Relaxed structures: Fm-3m TiN(100) on Fd-3m ZnGa2O4(100)

4 cells of TiN(100) on 1 of ZnGa2O4(100), with [01-1] along [011]; the film is strained by −1.7% and −1.7% in the plane and +0.8% along its normal. The learned potential PET-MAD placed the film on the substrate, for up to three pairs of terminations. DFT then relaxed up to 6 Å on each side of the interface, with the rest of the substrate held and the rest of the film rigid, and the same atoms of each slab alone.

The strained slab of Fm-3m TiN(100) alone (24 N and 24 Ti atoms), relaxed in r2SCAN+rVV10:
48
Lattice="5.8848 0 0 0 5.8848 0 0 0 24" pbc="T T F"
N 1.468 2.87 6.629
N 4.411 2.87 6.629
N 1.468 5.812 6.629
N 4.411 5.812 6.629
Ti 2.94 1.399 6.815
Ti 5.882 1.399 6.815
Ti 2.94 4.341 6.815
Ti 5.882 4.341 6.815
N 2.94 1.399 8.799
N 5.882 1.399 8.799
Ti 1.469 2.87 8.84
Ti 4.411 2.87 8.84
N 2.94 4.341 8.799
N 5.882 4.341 8.799
Ti 1.469 5.812 8.84
Ti 4.411 5.812 8.84
Ti 2.94 1.399 10.896
Ti 5.883 1.399 10.896
Ti 2.94 4.341 10.896
Ti 5.883 4.341 10.896
N 1.469 2.87 10.965
N 4.412 2.87 10.965
N 1.469 5.812 10.965
N 4.411 5.813 10.965
N 2.941 1.398 13.049
N 5.883 1.398 13.049
N 2.941 4.341 13.049
N 5.883 4.341 13.049
Ti 1.468 2.871 13.082
Ti 4.411 2.871 13.082
Ti 1.468 5.813 13.082
Ti 4.411 5.813 13.082
Ti 2.937 1.397 15.169
Ti 5.88 1.397 15.169
N 1.468 2.869 15.192
N 4.411 2.869 15.192
Ti 2.937 4.34 15.169
Ti 5.88 4.34 15.169
N 1.468 5.811 15.192
N 4.411 5.811 15.192
Ti 1.468 2.868 17.189
Ti 4.411 2.868 17.189
Ti 1.468 5.811 17.189
Ti 4.411 5.811 17.189
N 2.94 1.399 17.392
N 5.883 1.399 17.392
N 2.94 4.341 17.392
N 5.883 4.341 17.392

The interface (18 Ga, 24 N, 36 O, 24 Ti and 9 Zn atoms), relaxed in r2SCAN+rVV10:
111
Lattice="5.8848 0 0 0 5.8848 0 0 0 46.08" pbc="T T F"
O 1.43 2.676 7.128
O 4.224 3.878 7.147
Ga 5.842 3.439 7.49
Zn 2.922 2.997 8.184
O 0.058 4.543 9.237
O 5.827 1.24 9.286
O 2.95 1.308 9.41
Ga 4.431 5.833 9.434
Ga 1.42 0.058 9.488
O 2.896 4.616 9.492
Zn 0.006 2.873 10.414
O 1.605 0.027 11.421
Ga 2.963 1.48 11.446
O 4.272 5.873 11.393
O 1.61 2.937 11.544
O 4.279 2.945 11.54
Ga 2.927 4.418 11.465
Zn 5.872 0.001 12.529
O 2.942 1.605 13.441
O 2.942 4.279 13.441
Ga 1.471 2.942 13.536
Ga 4.414 2.942 13.536
O 0 1.605 13.631
O 0 4.279 13.631
Zn 2.942 0 14.577
O 1.337 2.942 15.522
O 4.548 2.942 15.522
Ga 0 1.471 15.617
Ga 0 4.414 15.617
O 1.337 0 15.712
O 4.548 0 15.712
Zn 2.942 2.942 16.657
O 0 1.337 17.602
O 0 4.548 17.602
Ga 1.471 0 17.697
Ga 4.414 0 17.697
O 2.942 1.337 17.792
O 2.942 4.548 17.792
Zn 0 2.942 18.738
O 1.605 0 19.683
O 4.279 0 19.683
Ga 2.942 1.471 19.778
Ga 2.942 4.414 19.778
O 1.605 2.942 19.873
O 4.279 2.942 19.873
Zn 0.003 5.869 20.804
O 2.947 1.616 21.771
Ga 4.409 2.946 21.848
O 2.946 4.274 21.773
O 0.005 1.623 21.888
Ga 1.479 2.948 21.86
O 0.003 4.259 21.934
Zn 3.024 0.003 22.929
Ga 5.864 1.407 23.808
O 1.276 2.919 23.89
O 4.562 2.917 23.888
Ga 5.847 4.443 23.895
O 1.359 0 23.959
O 4.644 0 23.969
Zn 2.929 2.865 25.035
Ga 1.565 5.734 25.954
O 2.774 1.334 26.203
O 2.916 4.409 26.2
Ti 3.126 1.435 28.051
Ti 3.157 4.352 28.067
N 4.614 2.901 28.181
Ti 0.173 1.441 28.342
N 1.643 2.907 28.287
Ti 0.185 4.397 28.295
N 1.681 5.848 28.312
N 4.603 5.853 28.266
N 0.188 1.439 30.328
N 3.136 1.439 30.329
N 0.189 4.378 30.32
N 3.137 4.375 30.326
Ti 1.68 2.912 30.374
Ti 4.588 2.911 30.378
Ti 1.686 5.845 30.377
Ti 4.582 5.847 30.379
Ti 0.194 1.436 32.437
Ti 0.194 4.384 32.443
Ti 3.135 1.438 32.465
N 1.668 2.909 32.515
N 4.604 2.909 32.513
Ti 3.135 4.38 32.46
N 1.669 5.852 32.52
N 4.603 5.852 32.515
N 0.196 1.438 34.608
N 3.138 1.438 34.608
Ti 1.666 2.911 34.642
Ti 4.608 2.911 34.642
N 0.196 4.381 34.608
N 3.138 4.381 34.608
Ti 1.666 5.853 34.642
Ti 4.608 5.853 34.642
Ti 0.193 1.438 36.729
Ti 3.135 1.438 36.729
Ti 0.193 4.38 36.729
Ti 3.135 4.38 36.729
N 1.666 2.909 36.751
N 4.608 2.909 36.751
N 1.666 5.851 36.751
N 4.608 5.851 36.751
Ti 1.666 2.908 38.749
Ti 4.608 2.908 38.749
Ti 1.666 5.851 38.749
Ti 4.608 5.851 38.749
N 0.196 1.439 38.951
N 3.138 1.439 38.951
N 0.196 4.381 38.951
N 3.138 4.381 38.951
